Relaxed structures: CsLiCd3O4

In CsLiCd3O4, every Cs atom was replaced by Na, Rb or Tl. Each began in the structure of CsLiCd3O4, and the atoms and the lattice relaxed within its symmetry.

NaLiCd3O4 (Cm), relaxed in PBEsol:
{"group": "Cm", "cell": {"a": 11.529, "b": 3.434, "c": 8.397, "beta": 130.86}, "sites": [["Cd", "2a", 0.1576, 0, 0.7809], ["Cd", "2a", 0.3419, 0, 0.5722], ["Cd", "2a", 0.3493, 0.5, 0.2077], ["Li", "2a", 0.0934, 0.5, 0.3739], ["Na", "2a", 0.044, 0, 0.058], ["O", "2a", 0.0749, 0.5, 0.861], ["O", "2a", 0.1162, 0, 0.4963], ["O", "2a", 0.2536, 0.5, 0.3546], ["O", "2a", 0.3944, 0, 0.0862]]}

NaLiCd3O4 (Cm), relaxed in r2SCAN:
{"group": "Cm", "cell": {"a": 11.568, "b": 3.435, "c": 8.406, "beta": 130.87}, "sites": [["Cd", "2a", 0.1513, 0, 0.7935], ["Cd", "2a", 0.1586, 0.5, 0.4251], ["Cd", "2a", 0.3428, 0.5, 0.2199], ["Li", "2a", 0.4073, 0, 0.6297], ["Na", "2a", 0.4543, 0.5, 0.9385], ["O", "2a", 0.1053, 0.5, 0.9156], ["O", "2a", 0.2451, 0, 0.6432], ["O", "2a", 0.3855, 0.5, 0.5062], ["O", "2a", 0.4244, 0, 0.1375]]}

TlLiCd3O4 (Cm), relaxed in PBEsol:
{"group": "Cm", "cell": {"a": 11.908, "b": 3.62, "c": 8.594, "beta": 133.31}, "sites": [["Cd", "2a", 0.1122, 0.5, 0.7749], ["Cd", "2a", 0.2278, 0, 0.5707], ["Cd", "2a", 0.3668, 0, 0.2086], ["Li", "2a", 0.2916, 0.5, 0.3886], ["O", "2a", 0.1055, 0.5, 0.3604], ["O", "2a", 0.2248, 0.5, 0.1119], ["O", "2a", 0.2473, 0, 0.8357], ["O", "2a", 0.3724, 0, 0.4974], ["Tl", "2a", 0.0171, 0, 0.0427]]}

TlLiCd3O4 (Cm), held on the lattice of CsLiCd3O4, relaxed in HSE06:
{"group": "Cm", "cell": {"a": 12.204, "b": 3.76, "c": 8.631, "beta": 133.04}, "sites": [["Cd", "2a", 0.11, 0.5, 0.7732], ["Cd", "2a", 0.2209, 0, 0.5634], ["Cd", "2a", 0.3645, 0, 0.1987], ["Li", "2a", 0.2996, 0.5, 0.3966], ["O", "2a", 0.1017, 0.5, 0.3573], ["O", "2a", 0.228, 0, 0.8171], ["O", "2a", 0.2375, 0.5, 0.1211], ["O", "2a", 0.3703, 0, 0.5046], ["Tl", "2a", 0.033, 0, 0.0588]]}

TlLiCd3O4 (Cm), held on the lattice of CsLiCd3O4, relaxed in PBEsol:
{"group": "Cm", "cell": {"a": 12.085, "b": 3.749, "c": 8.548, "beta": 133.04}, "sites": [["Cd", "2a", 0.1094, 0.5, 0.7715], ["Cd", "2a", 0.2236, 0, 0.5671], ["Cd", "2a", 0.365, 0, 0.2002], ["Li", "2a", 0.2974, 0.5, 0.3952], ["O", "2a", 0.1042, 0.5, 0.3601], ["O", "2a", 0.2327, 0, 0.8244], ["O", "2a", 0.2335, 0.5, 0.1176], ["O", "2a", 0.3692, 0, 0.4986], ["Tl", "2a", 0.0305, 0, 0.056]]}

TlLiCd3O4 (Cm), held on the lattice of CsLiCd3O4, relaxed in r2SCAN:
{"group": "Cm", "cell": {"a": 12.16, "b": 3.786, "c": 8.547, "beta": 133.01}, "sites": [["Cd", "2a", 0.1102, 0.5, 0.7717], ["Cd", "2a", 0.222, 0, 0.565], ["Cd", "2a", 0.3649, 0, 0.2007], ["Li", "2a", 0.2974, 0.5, 0.3956], ["O", "2a", 0.1043, 0.5, 0.3605], ["O", "2a", 0.2308, 0, 0.8232], ["O", "2a", 0.2353, 0.5, 0.1199], ["O", "2a", 0.3694, 0, 0.4999], ["Tl", "2a", 0.0312, 0, 0.0541]]}
